Relaxed structures: Fe3AlGe2

In Fe3AlGe2, the spins of the Fe atoms were started parallel, alternating in sign from one plane of Fe to the next, or absent. Indices refer to the conventional cell of the ordered crystal (P6/mmm). The atoms, the lattice and the sizes of the moments relaxed in each state.

Fe3AlGe2 (P6/mmm), spins ferromagnetic, relaxed in PBEsol (VASP):
{"group": "P6/mmm", "cell": {"a": 4.951, "c": 3.925}, "sites": [["Al", "1a", 0, 0, 0], ["Fe", "3f", 0, 0.5, 0], ["Ge", "2d", "1/3", "2/3", 0.5]]}

Fe3AlGe2 (P6/mmm), spins ferromagnetic, relaxed in r2SCAN (GPAW) (doubtful):
{"group": "P6/mmm", "cell": {"a": 5.005, "c": 4.052}, "sites": [["Al", "1a", 0, 0, 0], ["Fe", "3f", 0, 0.5, 0], ["Ge", "2d", "1/3", "2/3", 0.5]]}

Fe3AlGe2 (P6/mmm), spins alternating (0001) planes, relaxed in PBEsol (VASP):
{"group": "P6/mmm", "cell": {"a": 4.955, "c": 3.928}, "sites": [["Al", "1a", 0, 0, 0], ["Fe", "3f", 0, 0.5, 0], ["Ge", "2d", "1/3", "2/3", 0.5]]}

Fe3AlGe2 (P6/mmm), spins alternating (0001) planes, relaxed in r2SCAN (GPAW):
{"group": "P6/mmm", "cell": {"a": 5.005, "c": 4.044}, "sites": [["Al", "1a", 0, 0, 0], ["Fe", "3f", 0, 0.5, 0], ["Ge", "2d", "1/3", "2/3", 0.5]]}

Fe3AlGe2 (P6/mmm), no spin, relaxed in PBEsol (VASP):
{"group": "P6/mmm", "cell": {"a": 4.956, "c": 3.845}, "sites": [["Al", "1a", 0, 0, 0], ["Fe", "3f", 0, 0.5, 0], ["Ge", "2d", "1/3", "2/3", 0.5]]}

Fe3AlGe2 (P6/mmm), no spin, relaxed in r2SCAN (GPAW):
{"group": "P6/mmm", "cell": {"a": 4.982, "c": 3.863}, "sites": [["Al", "1a", 0, 0, 0], ["Fe", "3f", 0, 0.5, 0], ["Ge", "2d", "1/3", "2/3", 0.5]]}
